Relaxed surfaces of PN2H (P212121)

Miller indices refer to the conventional cell with roughly a = 4.7 Å, b = 4.7 Å, c = 7.0 Å. A slab's termination, or an adsorbate's site, needn't be the most stable one. Unless it was free, the lattice is the bulk crystal's, which may come from another functional.

A (100) slab (12 H, 24 N and 12 P atoms), relaxed in r2SCAN+rVV10:
48
Lattice="4.6434 0 0 0 7.0536 0 0 0 28.541" pbc="T T F"
H 2.279 0.188 6.81
N 1.659 6.837 7.498
N 4.212 1.453 7.767
H 2.133 6.127 8.069
P 0.867 0.794 8.493
N 1.859 2.21 8.732
P 3.437 2.438 8.687
H 1.327 2.976 9.183
N 4.094 3.584 9.465
N 0.441 0.143 9.837
N 2.343 5.399 10.028
P 3.395 4.444 10.74
P 1.242 6.226 10.859
H 4.344 1.302 11.483
N 0.024 5.233 11.465
N 2.748 3.458 11.797
N 1.868 6.991 12.109
N 4.55 1.667 12.41
H 0.251 4.843 12.383
P 3.423 2.715 13.03
P 1.103 0.811 13.196
N 2.229 1.86 13.82
H 2.595 5.708 13.769
N 4.201 3.587 14.106
N 0.442 0.061 14.435
N 2.414 5.387 14.721
H 2.048 2.181 14.772
P 3.54 4.338 15.345
P 1.221 6.242 15.511
N 0.093 5.193 16.131
H 4.392 1.316 16.158
N 2.776 3.464 16.432
N 1.895 6.984 16.744
N 4.619 1.707 17.076
H 0.299 4.829 17.058
P 3.402 2.699 17.682
P 1.248 0.917 17.801
N 2.301 1.873 18.513
N 4.202 3.67 18.704
N 0.549 0.057 19.076
H 3.317 6.502 19.358
N 2.785 5.737 19.809
P 1.206 5.965 19.854
P 3.777 4.321 20.048
H 2.51 2.6 20.472
N 0.432 4.98 20.774
N 2.985 3.31 21.042
H 2.364 3.715 21.731
